Relaxed point defects in Er2TeSe2 (Immm)

Each is one defect in a periodic cell, named by the atoms that it adds and removes. Nearby atoms may have rearranged, and its site needn't be the most stable one. Unless it was free, the lattice is the bulk crystal's, which may come from another functional.

One Se vacancy (Er20Se19Te10, charge +2), relaxed in r2SCAN+rVV10:
49
Lattice="-4.1661 11.132 0 -6.2492 -8.349 -6.5641 -10.4154 -2.783 6.5641" pbc="T T T"
Er -10.614 2.779 -4.615
Er -6.255 -2.801 -4.452
Er -10.405 -2.814 -4.393
Se -10.39 -5.581 -4.07
Se -6.14 -5.647 -3.984
Se -10.266 0.06 -4.042
Se -6.395 0.086 -4.043
Se -12.494 -8.36 -2.454
Se -8.291 -2.898 -2.477
Se -12.441 -2.785 -2.473
Se -4.205 -2.674 -2.498
Se -12.468 2.739 -2.548
Er -12.429 -0.02 -2.259
Er -4.234 0.09 -2.253
Er -8.315 -5.665 -2.158
Er -12.475 -5.571 -2.177
Er -16.665 -0.01 -2.227
Er -8.328 -0.288 -2.067
Er -8.348 5.86 -2.034
Te -14.494 -0.004 -0.079
Te -2.171 0.012 -0.075
Te -10.407 -5.633 0.018
Te -14.584 -5.518 -0.003
Te -18.752 0.013 0.034
Te -10.391 0.186 -0.009
Te -6.266 0.157 -0.004
Te -10.401 5.384 0.034
Te -6.255 5.485 0.026
Te -2.093 5.516 -0.007
Er -16.47 0.029 1.953
Er -12.495 -5.563 2.158
Er -12.442 0.018 2.195
Er -8.331 0.015 2.223
Er -4.217 -0.008 2.198
Er -12.506 5.556 2.215
Er -8.329 5.55 2.243
Se -12.515 -2.769 2.455
Se -8.339 -2.779 2.471
Se -12.52 2.788 2.495
Se -8.323 2.783 2.516
Se -8.326 8.341 2.458
Se -16.807 2.724 2.582
Se -14.604 0.033 4.018
Se -10.411 -0.004 4.109
Se -14.613 5.566 4.087
Se -10.421 5.568 4.114
Er -10.428 -2.781 4.332
Er -14.604 2.801 4.376
Er -10.419 2.791 4.374

One Se vacancy (Er20Se19Te10, charge +1, atomic moments summing to 0.5 μB), relaxed in r2SCAN+rVV10:
49
Lattice="-4.1661 11.132 0 -6.2492 -8.349 -6.5641 -10.4154 -2.783 6.5641" pbc="T T T"
Er -10.465 2.781 -4.483
Er -10.413 -2.795 -4.381
Er -6.253 -2.791 -4.404
Se -10.403 -5.564 -4.064
Se -10.362 0.024 -4.075
Se -6.307 0.029 -4.066
Se -6.201 -5.595 -4.031
Se -12.491 -8.358 -2.483
Se -12.47 -2.781 -2.47
Se -8.316 -2.799 -2.459
Se -4.18 -2.764 -2.467
Se -12.469 2.771 -2.527
Er -12.487 -5.57 -2.174
Er -8.321 -5.599 -2.171
Er -8.333 -0.097 -2.162
Er -16.67 -0.007 -2.22
Er -12.478 -0.002 -2.219
Er -4.183 0.029 -2.216
Er -8.338 5.679 -2.129
Te -14.586 -5.554 0.008
Te -10.411 -5.627 0.01
Te -18.749 0.015 -0.01
Te -14.572 -0.017 -0.025
Te -2.093 0.038 -0.022
Te -10.401 0.179 -0.018
Te -6.261 0.165 -0.019
Te -10.4 5.401 0.011
Te -6.258 5.461 0.007
Te -2.089 5.53 0.005
Er -16.613 0.004 2.086
Er -12.495 -5.573 2.178
Er -12.481 0.009 2.182
Er -8.33 0.012 2.193
Er -4.183 0.002 2.182
Er -12.502 5.557 2.197
Er -8.33 5.557 2.217
Se -8.338 -2.779 2.446
Se -12.509 -2.783 2.46
Se -16.732 2.748 2.529
Se -12.514 2.784 2.494
Se -8.33 2.787 2.514
Se -8.328 8.35 2.453
Se -14.604 0.004 4.042
Se -10.413 -0.006 4.079
Se -14.592 5.559 4.088
Se -10.418 5.562 4.095
Er -10.411 -2.783 4.343
Er -14.591 2.783 4.381
Er -10.419 2.782 4.383

One Te vacancy (Er20Se20Te9, charge +2), relaxed in r2SCAN+rVV10:
49
Lattice="-4.1661 11.132 0 -6.2492 -8.349 -6.5641 -10.4154 -2.783 6.5641" pbc="T T T"
Er -6.248 -2.784 -4.364
Er -10.391 -2.734 -4.415
Er -10.408 2.783 -4.384
Se -10.524 -5.566 -4.198
Se -10.414 0.013 -4.086
Se -6.252 -0.02 -4.074
Se -6.252 -5.565 -3.973
Se -12.492 -8.366 -2.488
Se -8.348 -2.805 -2.474
Se -4.151 -2.815 -2.465
Se -12.508 2.818 -2.477
Se -8.311 2.805 -2.476
Er -8.541 -5.565 -2.407
Se -12.382 -2.785 -2.379
Er -8.131 5.556 -2.402
Er -12.514 -5.618 -2.162
Er -16.667 -0.005 -2.189
Er -12.472 0.046 -2.161
Er -8.33 0.009 -2.182
Er -4.158 0.001 -2.177
Te -14.583 -5.512 -0.005
Te -10.31 -5.543 -0.002
Te -18.745 0.005 -0.003
Te -14.574 -0.027 -0.023
Te -10.405 0.024 0.002
Te -6.254 -0.024 -0.009
Te -2.082 0.019 0.01
Te -6.348 5.544 -0.009
Er -12.512 -5.521 2.166
Er -16.643 -0.051 2.15
Er -12.501 -0.002 2.168
Er -8.328 -0.009 2.173
Er -4.184 -0.049 2.151
Se -16.568 2.786 2.365
Er -12.692 5.576 2.391
Er -8.117 5.564 2.395
Se -12.5 -2.773 2.485
Se -8.347 -2.804 2.465
Se -12.509 2.816 2.454
Se -8.309 2.805 2.463
Se -8.316 8.312 2.468
Se -10.406 5.559 3.961
Se -14.574 -0.011 4.07
Se -10.406 0.013 4.064
Se -14.67 5.559 4.187
Er -10.428 -2.737 4.404
Er -14.562 2.736 4.387
Er -10.41 2.778 4.35
Te -12.491 2.735 6.553

One Er vacancy (Er19Se20Te10, charge -3), relaxed in r2SCAN+rVV10:
49
Lattice="-4.1661 11.132 0 -6.2492 -8.349 -6.5641 -10.4154 -2.783 6.5641" pbc="T T T"
Er -6.254 -2.855 -4.319
Er -10.418 -2.687 -4.334
Se -6.243 -5.576 -4.101
Se -10.442 -5.529 -4.102
Se -10.42 0.025 -4.093
Se -6.227 -0.031 -4.083
Se -12.513 -8.333 -2.514
Se -12.531 -2.77 -2.472
Se -8.334 -2.785 -2.452
Se -4.124 -2.81 -2.48
Se -12.642 2.799 -2.381
Se -8.172 2.774 -2.361
Er -8.282 -5.629 -2.283
Er -12.454 0.107 -2.26
Er -8.368 0.067 -2.269
Er -8.376 5.466 -2.268
Er -12.489 -5.552 -2.205
Er -16.704 0.022 -2.129
Er -4.128 -0.017 -2.14
Te -14.582 -5.549 -0.003
Te -10.414 -5.499 -0.014
Te -14.568 -0.062 0.001
Te -6.259 -0.066 -0.005
Te -18.743 -0.027 0.014
Te -10.418 -0.005 -0.008
Te -2.083 0.018 0.013
Te -10.417 5.569 -0.006
Te -6.25 5.617 -0.005
Te -2.081 5.556 0.002
Er -12.492 -5.561 2.187
Er -16.744 -0.033 2.188
Er -12.505 -0.021 2.161
Er -8.323 -0.011 2.151
Er -4.085 0.014 2.179
Er -12.503 5.581 2.167
Er -8.324 5.591 2.172
Se -12.472 -2.785 2.501
Se -8.359 -2.782 2.504
Se -16.643 2.788 2.46
Se -12.506 2.788 2.482
Se -8.346 2.789 2.476
Se -8.363 8.351 2.485
Se -14.561 -0.007 4.055
Se -10.406 0.005 4.059
Se -14.565 5.552 4.071
Se -10.414 5.561 4.057
Er -14.593 2.761 4.383
Er -10.421 2.78 4.381
Er -10.414 -2.779 4.511

One Er vacancy (Er19Se20Te10, charge -2, atomic moments summing to 0.6 μB), relaxed in r2SCAN+rVV10:
49
Lattice="-4.1661 11.132 0 -6.2492 -8.349 -6.5641 -10.4154 -2.783 6.5641" pbc="T T T"
Te -8.329 -2.781 -6.56
Er -6.252 -2.855 -4.327
Er -10.418 -2.691 -4.337
Se -6.235 -5.576 -4.105
Se -10.442 -5.529 -4.108
Se -10.424 0.028 -4.102
Se -6.216 -0.02 -4.086
Se -12.519 -8.331 -2.502
Se -12.532 -2.771 -2.47
Se -8.333 -2.776 -2.455
Se -4.124 -2.796 -2.471
Se -12.615 2.8 -2.403
Se -8.183 2.781 -2.36
Er -8.277 -5.602 -2.288
Er -12.452 0.079 -2.27
Er -8.379 0.066 -2.268
Er -8.376 5.49 -2.261
Er -12.492 -5.546 -2.208
Er -16.699 0.025 -2.16
Er -4.14 -0.008 -2.158
Te -14.579 -5.53 -0.002
Te -10.408 -5.542 -0.025
Te -6.255 -0.109 -0.013
Te -14.584 -0.011 -0.004
Te -10.423 -0.001 -0.009
Te -2.054 -0.011 0.039
Te -10.418 5.581 -0.007
Te -6.251 5.611 -0.007
Te -18.774 -0.119 0.053
Er -12.493 -5.569 2.187
Er -16.726 -0.018 2.224
Er -12.501 -0.011 2.17
Er -8.328 -0.002 2.161
Er -4.106 0.024 2.196
Er -12.499 5.572 2.164
Er -8.329 5.583 2.17
Se -12.481 -2.787 2.492
Se -8.358 -2.782 2.494
Se -16.643 2.787 2.46
Se -12.499 2.784 2.484
Se -8.349 2.792 2.47
Se -8.368 8.359 2.483
Se -14.548 -0.003 4.08
Se -10.406 -0.001 4.076
Se -14.566 5.553 4.067
Se -10.418 5.572 4.07
Er -14.589 2.768 4.385
Er -10.418 2.786 4.389
Er -10.416 -2.789 4.459

One interstitial Se atom (Er20Se21Te10, charge -2), relaxed in r2SCAN+rVV10:
51
Lattice="-4.1661 11.132 0 -6.2492 -8.349 -6.5641 -10.4154 -2.783 6.5641" pbc="T T T"
Er -10.694 -2.704 -4.703
Er -10.441 2.877 -4.389
Er -6.292 -2.761 -4.35
Se -6.268 0.05 -4.102
Se -10.417 0.098 -4.073
Se -10.406 -5.529 -3.991
Se -6.116 -5.501 -3.926
Se -12.509 -2.718 -2.566
Se -8.487 -2.727 -2.633
Se -12.516 -8.299 -2.479
Se -4.177 -2.705 -2.532
Se -8.374 2.802 -2.546
Se -12.503 2.856 -2.483
Er -12.514 -5.5 -2.178
Er -8.299 -5.469 -2.195
Er -16.674 0.021 -2.197
Er -8.342 0.029 -2.21
Er -12.501 0.066 -2.222
Er -4.18 0.054 -2.201
Er -8.071 5.629 -1.852
Te -10.416 -5.574 0.007
Te -14.602 -5.446 0.008
Te -6.264 -0.28 -0.012
Te -10.422 0.05 -0.012
Te -18.755 0.099 -0.009
Te -14.591 0.069 -0.011
Te -2.11 0.263 -0.006
Te -6.234 3.879 -0.002
Te -2.097 5.495 0.001
Te -10.432 5.751 0.009
Se -6.293 7.144 0.01
Er -8.087 5.635 1.867
Er -12.503 -5.509 2.199
Er -16.681 0.062 2.193
Er -12.498 0.104 2.172
Er -8.337 0.062 2.18
Er -4.187 0.068 2.185
Er -12.487 5.594 2.211
Se -12.501 -2.711 2.469
Se -8.362 -2.732 2.493
Se -8.39 2.813 2.542
Se -8.36 8.438 2.524
Se -16.68 2.846 2.563
Se -12.639 2.853 2.622
Se -14.556 0.028 3.998
Se -10.298 5.62 3.956
Se -10.419 0.07 4.069
Se -14.57 5.659 4.073
Er -10.437 -2.717 4.38
Er -10.464 2.879 4.381
Er -14.855 2.857 4.691

One interstitial Se atom (Er20Se21Te10, charge -1, atomic moments summing to 0.6 μB), relaxed in r2SCAN+rVV10:
51
Lattice="-4.1661 11.132 0 -6.2492 -8.349 -6.5641 -10.4154 -2.783 6.5641" pbc="T T T"
Er -10.616 -2.706 -4.611
Er -6.286 -2.751 -4.354
Er -10.442 2.87 -4.394
Se -6.27 0.05 -4.111
Se -10.425 0.089 -4.078
Se -10.401 -5.524 -3.997
Se -6.146 -5.501 -3.957
Se -12.509 -2.725 -2.555
Se -8.459 -2.729 -2.596
Se -8.371 2.807 -2.552
Se -12.515 -8.299 -2.474
Se -4.188 -2.709 -2.511
Se -12.495 2.848 -2.476
Er -12.513 -5.512 -2.166
Er -8.305 -5.485 -2.185
Er -16.675 0.033 -2.198
Er -8.346 0.036 -2.217
Er -12.507 0.065 -2.208
Er -4.176 0.056 -2.217
Er -8.159 5.623 -1.946
Te -10.415 -5.565 0.012
Te -14.603 -5.474 0.01
Te -10.419 0.042 -0.016
Te -6.262 -0.005 -0.006
Te -18.759 0.099 -0.014
Te -14.59 0.079 -0.013
Te -2.107 0.138 -0.014
Te -6.242 4.042 -0.004
Te -2.104 5.486 0.009
Te -10.423 5.734 0.012
Se -6.286 6.974 0.008
Er -8.165 5.633 1.962
Er -12.507 -5.506 2.198
Er -16.679 0.054 2.173
Er -12.495 0.088 2.165
Er -8.35 0.06 2.196
Er -4.178 0.069 2.2
Er -12.489 5.598 2.209
Se -12.502 -2.718 2.457
Se -8.349 -2.731 2.474
Se -8.391 2.817 2.544
Se -8.364 8.436 2.503
Se -16.678 2.844 2.564
Se -12.62 2.849 2.595
Se -14.554 0.029 4.002
Se -10.316 5.621 3.984
Se -10.431 0.065 4.08
Se -14.568 5.646 4.077
Er -10.429 -2.72 4.364
Er -10.462 2.869 4.387
Er -14.767 2.851 4.605

One interstitial Te atom (Er20Se20Te11, charge -2), relaxed in r2SCAN+rVV10:
51
Lattice="-4.1661 11.132 0 -6.2492 -8.349 -6.5641 -10.4154 -2.783 6.5641" pbc="T T T"
Er -10.662 -2.719 -4.661
Er -6.309 -2.761 -4.373
Er -10.45 2.869 -4.384
Se -6.272 0.048 -4.1
Se -10.408 -5.535 -3.992
Se -10.396 0.098 -4.025
Se -6.136 -5.507 -3.948
Se -8.474 -2.733 -2.619
Se -4.195 -2.703 -2.583
Se -12.519 -8.303 -2.47
Se -12.508 -2.729 -2.542
Se -12.5 2.846 -2.469
Se -8.377 2.797 -2.543
Er -12.514 -5.506 -2.18
Er -8.299 -5.477 -2.195
Er -16.689 0.018 -2.172
Er -8.323 0.025 -2.184
Er -4.174 0.048 -2.205
Er -12.499 0.056 -2.196
Er -8.112 5.611 -1.907
Te -10.412 -5.568 -0.003
Te -14.607 -5.467 -0.002
Te -6.243 -0.295 -0.004
Te -10.415 0.039 -0.001
Te -18.771 0.097 0.001
Te -14.593 0.069 0
Te -2.114 0.369 -0.002
Te -6.24 3.922 -0.007
Te -2.097 5.463 -0.007
Te -10.427 5.789 0.004
Te -6.285 7.306 0.004
Er -8.125 5.616 1.92
Er -12.502 -5.514 2.174
Er -16.684 0.056 2.195
Er -12.498 0.094 2.173
Er -8.33 0.054 2.183
Er -4.182 0.063 2.199
Er -12.475 5.594 2.187
Se -12.502 -2.715 2.461
Se -8.357 -2.732 2.499
Se -16.677 2.839 2.542
Se -8.39 2.805 2.534
Se -12.623 2.849 2.588
Se -8.376 8.44 2.573
Se -14.56 0.019 3.995
Se -10.318 5.612 3.974
Se -14.549 5.655 4.028
Se -10.416 0.059 4.064
Er -10.442 -2.726 4.376
Er -10.467 2.866 4.375
Er -14.814 2.841 4.645

One interstitial Te atom (Er20Se20Te11, charge -1, atomic moments summing to 0.6 μB), relaxed in r2SCAN+rVV10:
51
Lattice="-4.1661 11.132 0 -6.2492 -8.349 -6.5641 -10.4154 -2.783 6.5641" pbc="T T T"
Er -10.589 -2.72 -4.571
Er -6.303 -2.753 -4.379
Er -10.445 2.855 -4.381
Se -6.277 0.045 -4.107
Se -10.398 -5.536 -4.003
Se -6.168 -5.513 -3.986
Se -10.401 0.086 -4.021
Se -8.44 -2.727 -2.58
Se -4.207 -2.703 -2.566
Se -12.519 -8.3 -2.46
Se -12.509 -2.727 -2.533
Se -12.495 2.848 -2.462
Se -8.372 2.807 -2.545
Er -12.514 -5.512 -2.173
Er -8.303 -5.486 -2.188
Er -16.694 0.03 -2.174
Er -8.327 0.038 -2.186
Er -12.504 0.061 -2.178
Er -4.178 0.051 -2.221
Er -8.184 5.614 -1.996
Te -14.607 -5.484 -0.002
Te -10.413 -5.545 -0.002
Te -10.412 0.036 0
Te -6.249 0.001 0.007
Te -18.775 0.079 -0.002
Te -14.594 0.066 -0.001
Te -2.107 0.1 -0.012
Te -6.248 4.081 -0.004
Te -2.108 5.48 -0.006
Te -10.416 5.764 0.003
Te -6.275 7.161 0.002
Er -8.194 5.62 2.003
Er -12.507 -5.51 2.169
Er -16.684 0.049 2.177
Er -12.494 0.081 2.171
Er -8.346 0.055 2.204
Er -4.179 0.059 2.216
Er -12.476 5.601 2.181
Se -12.503 -2.721 2.454
Se -8.343 -2.727 2.474
Se -16.678 2.838 2.531
Se -8.392 2.81 2.536
Se -12.6 2.847 2.562
Se -8.383 8.438 2.557
Se -14.555 0.021 4.007
Se -14.546 5.649 4.024
Se -10.339 5.612 4.001
Se -10.431 0.053 4.087
Er -10.427 -2.728 4.357
Er -10.463 2.858 4.38
Er -14.745 2.841 4.559

One interstitial Er atom (Er21Se20Te10, charge +3), relaxed in r2SCAN+rVV10:
51
Lattice="-4.1661 11.132 0 -6.2492 -8.349 -6.5641 -10.4154 -2.783 6.5641" pbc="T T T"
Te -8.351 -2.89 -6.526
Er -6.298 -2.775 -4.364
Er -10.388 2.864 -4.377
Er -10.385 -2.85 -4.299
Se -10.545 0.007 -4.347
Se -6.267 -0.009 -4.141
Se -10.44 -5.565 -4.019
Se -6.273 -5.527 -4.035
Se -12.523 -8.37 -2.511
Se -12.502 -2.781 -2.461
Se -8.332 2.746 -2.529
Se -12.501 2.773 -2.534
Se -8.338 -2.776 -2.43
Er -4.221 0.066 -2.269
Se -4.062 -2.787 -2.221
Er -16.713 0.011 -2.212
Er -12.512 0.004 -2.216
Er -8.309 -0.008 -2.208
Er -8.38 5.49 -2.189
Er -12.52 -5.571 -2.107
Er -8.354 -5.593 -2.113
Te -14.599 0.04 -0.085
Te -10.42 0.06 -0.086
Te -18.769 0.077 -0.046
Te -6.256 0.104 -0.041
Te -2.104 0.26 -0.023
Te -6.253 5.308 0.023
Te -10.418 5.499 0.042
Er -6.259 8.349 -0.003
Te -14.6 -5.634 0.082
Te -10.426 -5.596 0.085
Er -16.668 0.025 2.112
Er -12.502 0.003 2.102
Er -8.353 0.007 2.131
Er -12.512 -5.573 2.215
Er -4.236 0.063 2.209
Er -12.475 5.555 2.212
Se -8.234 8.347 2.22
Er -8.382 5.484 2.266
Se -8.35 -2.801 2.426
Se -12.52 -2.788 2.457
Se -16.683 2.79 2.53
Se -12.499 2.803 2.506
Se -8.336 2.767 2.54
Se -14.582 0 4.016
Se -10.437 0.019 4.018
Se -10.422 5.584 4.137
Er -10.391 -2.696 4.295
Se -14.701 5.571 4.341
Er -14.536 2.72 4.352
Er -10.419 2.778 4.43

One interstitial Er atom (Er21Se20Te10, charge +2, atomic moments summing to 0.6 μB), relaxed in r2SCAN+rVV10:
51
Lattice="-4.1661 11.132 0 -6.2492 -8.349 -6.5641 -10.4154 -2.783 6.5641" pbc="T T T"
Te -8.347 -2.892 -6.525
Er -6.297 -2.778 -4.365
Er -10.388 2.859 -4.402
Er -10.396 -2.857 -4.31
Se -10.535 0.004 -4.342
Se -6.266 -0.008 -4.136
Se -10.427 -5.574 -4.017
Se -6.271 -5.53 -4.027
Se -12.512 -8.362 -2.503
Se -12.5 -2.778 -2.45
Se -8.334 2.747 -2.54
Se -12.49 2.775 -2.54
Se -8.34 -2.775 -2.433
Er -16.673 0.007 -2.273
Er -4.212 0.075 -2.257
Se -4.071 -2.785 -2.225
Er -12.502 0.005 -2.221
Er -8.309 -0.005 -2.203
Er -8.383 5.491 -2.165
Er -12.512 -5.581 -2.131
Er -8.35 -5.591 -2.107
Te -18.753 0.077 -0.06
Te -14.593 0.052 -0.087
Te -10.419 0.06 -0.077
Te -6.261 0.109 -0.04
Te -2.094 0.293 -0.034
Te -6.262 5.277 0.031
Er -6.261 8.351 -0.002
Te -14.602 -5.63 0.073
Te -10.429 -5.618 0.083
Te -10.433 5.496 0.057
Er -16.67 0.026 2.104
Er -12.511 0.015 2.128
Er -12.52 -5.57 2.218
Er -8.356 0.007 2.166
Er -4.21 0.03 2.181
Se -8.25 8.345 2.24
Er -8.374 5.515 2.263
Er -12.514 5.559 2.271
Se -12.522 -2.788 2.448
Se -8.335 -2.789 2.401
Se -16.696 2.792 2.537
Se -12.508 2.796 2.499
Se -8.329 2.774 2.523
Se -14.595 0.01 4.015
Se -10.444 0.011 4.037
Se -10.437 5.572 4.16
Er -10.398 -2.73 4.299
Se -14.687 5.572 4.321
Er -14.562 2.754 4.38
Er -10.416 2.777 4.396

Se in place of one Er atom (Er19Se21Te10, charge -1), relaxed in r2SCAN+rVV10:
50
Lattice="-4.1661 11.132 0 -6.2492 -8.349 -6.5641 -10.4154 -2.783 6.5641" pbc="T T T"
Te -8.348 -2.735 -6.53
Se -6.255 -7.772 -5.922
Er -6.277 -2.765 -4.3
Er -10.429 -2.695 -4.291
Se -10.445 -5.546 -4.091
Se -6.253 -5.453 -4.012
Se -10.431 0.004 -3.995
Se -6.218 0.009 -4.013
Se -4.132 -2.771 -2.452
Se -12.559 -8.327 -2.411
Se -8.341 -2.758 -2.412
Se -12.55 -2.747 -2.436
Se -12.588 2.818 -2.408
Se -8.254 2.801 -2.398
Er -8.321 -5.593 -2.211
Er -12.507 -5.505 -2.17
Er -16.685 0.041 -2.187
Er -4.163 0.016 -2.171
Er -12.478 0.109 -2.201
Er -8.375 0.078 -2.194
Er -8.356 5.502 -2.19
Te -14.607 -5.523 0.02
Te -10.433 -5.466 0.007
Te -18.731 -0.854 0.048
Te -14.656 -0.096 0.037
Te -10.435 0.026 0.037
Te -6.203 -0.021 0.047
Te -10.419 5.583 0.021
Te -6.252 5.689 0.03
Te -2.104 -0.891 0.059
Er -12.519 -5.555 2.179
Er -12.523 0.026 2.17
Er -8.33 0.022 2.176
Er -12.506 5.576 2.157
Er -8.334 5.58 2.199
Er -16.698 0.011 2.326
Er -4.149 0.027 2.322
Se -12.5 -2.756 2.509
Se -8.357 -2.759 2.5
Se -16.664 2.79 2.478
Se -12.522 2.801 2.507
Se -8.361 2.799 2.509
Se -8.399 8.354 2.526
Se -14.58 5.567 4.025
Se -10.431 0.016 4.082
Se -10.435 5.585 4.089
Se -14.535 0.005 4.159
Er -10.426 -2.753 4.385
Er -14.596 2.808 4.423
Er -10.441 2.804 4.413

Se in place of one Er atom (Er19Se21Te10, charge -3), loosely relaxed in r2SCAN+rVV10:
50
Lattice="-4.1661 11.132 0 -6.2492 -8.349 -6.5641 -10.4154 -2.783 6.5641" pbc="T T T"
Er -6.291 -2.803 -4.282
Er -10.474 -2.685 -4.293
Se -10.469 -5.528 -4.116
Se -6.315 -5.527 -4.11
Se -10.52 0.006 -3.965
Se -6.204 -0.026 -3.889
Se -12.54 -8.323 -2.469
Se -12.587 -2.782 -2.462
Se -8.386 -2.777 -2.426
Se -4.162 -2.797 -2.447
Se -8.32 2.783 -2.442
Er -8.334 -5.621 -2.275
Se -12.72 2.798 -2.269
Er -8.431 5.486 -2.272
Er -12.526 -5.559 -2.211
Er -12.548 0.092 -2.163
Er -8.417 0.068 -2.177
Er -16.816 -0.029 -1.969
Er -4.104 -0.007 -2.019
Se -18.633 1.122 -0.065
Te -14.633 -5.533 0.003
Te -10.471 -5.417 -0.008
Te -18.78 -5.187 0.027
Te -18.739 -1.456 0.014
Te -10.455 5.619 -0.016
Te -6.273 5.599 -0.015
Te -14.63 -0.255 0.071
Te -10.478 -0.065 0.066
Te -6.301 -0.079 0.068
Te -2.065 0.006 0.15
Er -16.904 -0.023 2.11
Er -12.549 5.569 2.144
Er -8.339 5.596 2.145
Er -12.559 -5.539 2.19
Er -12.567 -0.047 2.241
Er -8.371 -0.029 2.225
Er -4.133 -0.01 2.259
Se -16.673 2.803 2.494
Se -12.544 2.763 2.477
Se -8.38 2.772 2.467
Se -8.407 -2.8 2.628
Se -8.463 8.347 2.595
Se -12.435 -2.788 2.669
Se -14.639 5.53 4.003
Se -10.405 5.516 3.959
Se -14.675 0 4.067
Se -10.479 0.015 4.125
Er -14.625 2.762 4.378
Er -10.448 2.78 4.37
Er -10.343 -2.807 4.72

Se in place of one Er atom (Er19Se21Te10, charge -2, atomic moments summing to 0.7 μB), loosely relaxed in r2SCAN+rVV10:
50
Lattice="-4.1661 11.132 0 -6.2492 -8.349 -6.5641 -10.4154 -2.783 6.5641" pbc="T T T"
Er -6.277 -2.82 -4.27
Er -10.465 -2.711 -4.316
Se -10.475 -5.522 -4.104
Se -6.303 -5.547 -4.109
Se -10.459 0.024 -4.012
Se -6.174 -0.04 -3.895
Se -12.555 -8.304 -2.454
Se -12.57 -2.739 -2.47
Se -8.308 2.766 -2.451
Se -8.384 -2.778 -2.433
Se -4.151 -2.809 -2.435
Er -8.326 -5.61 -2.262
Se -12.705 2.808 -2.275
Er -8.427 5.473 -2.265
Er -12.532 -5.52 -2.193
Er -12.527 0.126 -2.181
Er -8.36 0.059 -2.157
Er -16.715 0.038 -2.099
Er -4.089 -0.024 -2.014
Se -18.628 0.946 -0.068
Te -14.641 -5.549 -0.002
Te -10.472 -5.407 -0.01
Te -18.787 -5.168 0.028
Te -14.642 -0.23 0.037
Te -10.473 -0.082 0.044
Te -10.455 5.612 0.005
Te -6.29 5.614 0.001
Te -6.289 -0.047 0.083
Te -18.957 -1.594 0.198
Te -2.044 0.03 0.156
Er -16.861 -0.041 2.14
Er -12.567 5.57 2.146
Er -12.57 -5.555 2.179
Er -12.566 -0.043 2.231
Er -8.383 -0.009 2.216
Er -8.356 5.604 2.168
Er -4.125 0.026 2.258
Se -16.686 2.787 2.476
Se -12.55 2.768 2.483
Se -8.394 2.802 2.483
Se -8.418 8.372 2.535
Se -12.45 -2.792 2.642
Se -8.404 -2.79 2.627
Se -14.656 5.526 3.995
Se -10.46 5.576 4.046
Se -14.657 -0.008 4.07
Se -10.478 0.019 4.121
Er -14.648 2.755 4.373
Er -10.46 2.785 4.374
Er -10.391 -2.815 4.663

Te in place of one Er atom (Er19Se20Te11, charge -1), relaxed in r2SCAN+rVV10:
50
Lattice="-4.1661 11.132 0 -6.2492 -8.349 -6.5641 -10.4154 -2.783 6.5641" pbc="T T T"
Te -8.318 -2.872 -6.518
Te -10.386 2.176 -5.712
Er -10.421 -2.867 -4.311
Er -6.263 -2.872 -4.28
Se -6.266 -0.022 -4.123
Se -10.478 -5.599 -4.017
Se -6.239 -5.557 -4.008
Se -10.429 -0.177 -3.984
Se -12.507 -8.369 -2.498
Se -12.546 2.739 -2.47
Se -12.541 -2.808 -2.43
Se -8.342 -2.824 -2.414
Se -4.108 -2.809 -2.417
Se -8.262 2.728 -2.438
Er -8.287 -5.664 -2.205
Er -4.189 -0.059 -2.244
Er -16.646 -0.032 -2.246
Er -12.513 0.049 -2.184
Er -8.336 0.013 -2.178
Er -8.364 5.448 -2.199
Er -12.522 -5.57 -2.138
Te -18.633 0.954 -0.062
Te -14.602 -5.639 0.04
Te -10.423 -5.599 0.016
Te -14.637 -0.114 -0.001
Te -10.425 -0.024 0.002
Te -6.191 -0.049 0.002
Te -2.16 0.9 -0.042
Te -10.411 5.516 0.034
Te -6.25 5.565 0.037
Er -8.318 -0.012 2.135
Er -12.494 -5.606 2.198
Er -12.53 -0.021 2.154
Er -12.503 5.53 2.17
Er -8.324 5.534 2.206
Er -16.729 -0.022 2.258
Er -4.117 -0.005 2.256
Se -8.328 8.337 2.434
Se -12.485 -2.812 2.483
Se -8.342 -2.81 2.468
Se -12.516 2.758 2.514
Se -8.345 2.764 2.503
Se -16.614 2.774 2.555
Se -10.407 -0.01 3.983
Se -14.579 -0.019 4.071
Se -14.558 5.546 4.091
Se -10.438 5.544 4.115
Er -10.402 -2.815 4.371
Er -10.422 2.745 4.407
Er -14.57 2.759 4.447

Te in place of one Er atom (Er19Se20Te11, charge -3), loosely relaxed in r2SCAN+rVV10:
50
Lattice="-4.1661 11.132 0 -6.2492 -8.349 -6.5641 -10.4154 -2.783 6.5641" pbc="T T T"
Er -6.247 -2.855 -4.328
Er -10.382 -2.704 -4.293
Se -6.189 -5.57 -4.028
Se -10.454 -5.517 -4.025
Se -10.331 -0.007 -3.979
Se -6.131 -0.043 -3.987
Se -4.126 -2.841 -2.573
Se -12.428 -8.348 -2.5
Se -12.497 -2.779 -2.44
Se -8.292 -2.796 -2.433
Se -12.534 2.788 -2.423
Er -12.48 -5.571 -2.167
Er -8.249 -5.632 -2.241
Er -12.417 0.086 -2.192
Er -8.274 0.052 -2.199
Se -8.078 2.776 -2.237
Er -8.317 5.474 -2.238
Er -16.716 0.015 -2.043
Er -3.995 -0.05 -2.003
Te -14.567 -5.522 0.004
Te -10.376 -5.498 -0.002
Te -6.181 -0.177 0.048
Te -14.539 -0.085 0.045
Te -10.364 -0.032 0.035
Te -2.102 1.351 -0.01
Te -2.068 5.366 -0.009
Te -10.36 5.622 0.013
Te -6.212 5.918 0.02
Te -6.232 9.737 0.028
Te -18.764 -0.105 0.102
Er -3.969 -0.006 2.147
Er -12.455 -5.576 2.171
Er -16.728 -0.057 2.233
Er -12.464 -0.031 2.187
Er -8.25 -0.031 2.182
Er -12.44 5.584 2.162
Er -8.3 5.598 2.223
Se -16.625 2.771 2.452
Se -12.463 2.779 2.47
Se -8.29 2.79 2.461
Se -12.421 -2.8 2.578
Se -8.37 -2.788 2.604
Se -8.385 8.326 2.628
Se -14.567 0.015 4.022
Se -10.318 0.016 4.04
Se -14.482 5.513 4.011
Se -10.396 5.544 4.097
Er -14.566 2.755 4.356
Er -10.378 2.767 4.363
Er -10.448 -2.802 4.631
